Computed properties of K5RbOTe2 (I4mm)

This crystal was modelled from Cs6OTe2 (Fm-3m; itself a constructed crystal) by replacing Cs by Rb, then replacing 83.3% of the Rb by K in an ordered pattern.

Method
r2SCAN: meta-GGA DFT (our DFT code), gave the structure
HSE06: hybrid DFT (our DFT code), at the r2SCAN geometry
PBEsol: plane-wave DFT (our DFT code), relaxed for itself
r2SCAN+D3(BJ)-ATM: meta-GGA DFT (our DFT code), relaxed for itself

Computing times, on virtual CPUs of a shared AMD EPYC server
Method | k-points | One run
r2SCAN (our DFT code) | 4×4×4 | 58 s on 1 CPU
PBEsol (our DFT code) | 4×4×4 | 34 s on 1 CPU
r2SCAN+D3(BJ)-ATM (our DFT code) | 4×4×4 | 29 s on 1 CPU
MS0 (VASP) | 4×4×4 | not given
HSE06 (our DFT code) | 3×3×3 | 49 s on 2 CPUs
DD-RSH-CAM (our DFT code) | 3×3×3 | 76 s on 2 CPUs
One run is the wall time to compute the 9-atom cell from scratch, at fixed geometry with those k-points, plus any analysis of its bands, orbitals and charges, which differs between methods. One run of DD-RSH-CAM (our DFT code) leaves out the run for its permittivity.

Spin-orbit coupling is left out of the properties listed below, though the crystal holds Te.

Structure
The crystal is tetragonal, I4mm (No. 107), with a = 7.643 Å, c = 10.635 Å. Its sites are O 2a (0, 0, 0.0021); Te 4b (0, 1/2, 0.2513); K 2a (0, 0, 0.2359), 8c (0.231, 0.231, 0.0007); Rb 2a (0, 0, 0.7565). K has 1 O at 2.49 to 2.50 and 4 Te at 3.79 to 3.82 Å; Rb has 1 O at 2.61 and 4 Te at 3.82 Å.

Properties
Property | r2SCAN | HSE06 | PBEsol | r2SCAN+D3(BJ)-ATM
Band gap (eV) | 1.80 | 2.11 | 1.40 | 1.85
Formation energy (eV/atom) | −1.198 | n/a | −1.021 | −1.229
Volume per atom (Å³) | 34.51 | n/a | 33.46 | 33.43
Mean static permittivity | 9.1 | n/a | 10.4 | 8.4
Bulk modulus (GPa) | n/a | n/a | 14 | n/a
Harmonic-mean electron mass (m_e) | 0.335 | n/a | 0.265 | 0.340
Harmonic-mean hole mass (m_e) | n/a | n/a | 0.65 | 0.76

In r2SCAN the gap is direct; the valence edge is mainly Te p. The hybrid DD-RSH-CAM in our DFT code disagrees on the band gap, giving 2.95 eV.

Stability
At 0 K, r2SCAN finds no imaginary vibration at the zone centre.